Relaxed point defects in TaPd2 (Immm)

Each is one defect in a periodic cell, named by the atoms that it adds and removes. Nearby atoms may have rearranged, and its site needn't be the most stable one. Unless it was free, the lattice is the bulk crystal's, which may come from another functional.

One Pd vacancy (Pd31Ta16), relaxed in LDA:
47
Lattice="-5.6335 7.6469 0 -5.6335 -7.6469 0 5.6335 0 8.3027" pbc="T T T"
Ta -2.817 -3.823 0.006
Ta -2.817 3.823 0.006
Pd -4.252 -5.793 1.395
Pd -7.045 -1.909 1.369
Pd -4.222 -1.909 1.369
Pd -1.382 -1.854 1.395
Pd -7.045 1.909 1.369
Pd -4.222 1.909 1.369
Pd -1.382 1.854 1.395
Pd -4.252 5.793 1.395
Pd -5.633 -3.832 2.758
Pd -2.817 -3.823 2.757
Pd -8.459 0 2.773
Pd -5.633 0 2.776
Pd -2.808 0 2.773
Pd -5.633 3.832 2.758
Pd -2.817 3.823 2.757
Ta -4.225 -5.759 4.116
Ta -7.042 -1.916 4.144
Ta -4.225 -1.916 4.144
Ta -1.409 -1.888 4.116
Ta -7.042 1.916 4.144
Ta -4.225 1.916 4.144
Ta -1.409 1.888 4.116
Ta -4.225 5.759 4.116
Pd 0 0 5.44
Pd -2.817 -3.823 5.503
Pd 0 -3.809 5.504
Pd -5.633 0 5.539
Pd -2.813 0 5.511
Pd 2.813 0 5.511
Pd -2.817 3.823 5.503
Pd 0 3.809 5.504
Pd -1.408 -5.728 6.925
Pd -4.225 -1.919 6.925
Pd -1.407 -1.909 6.916
Pd 1.407 -1.909 6.916
Pd -4.225 1.919 6.925
Pd -1.407 1.909 6.916
Pd 1.407 1.909 6.916
Pd -1.408 5.728 6.925
Ta 0 -3.824 8.3
Ta -5.633 0 8.288
Ta -2.816 0 8.294
Ta 0 0 8.288
Ta 2.816 0 8.294
Ta 0 3.824 8.3
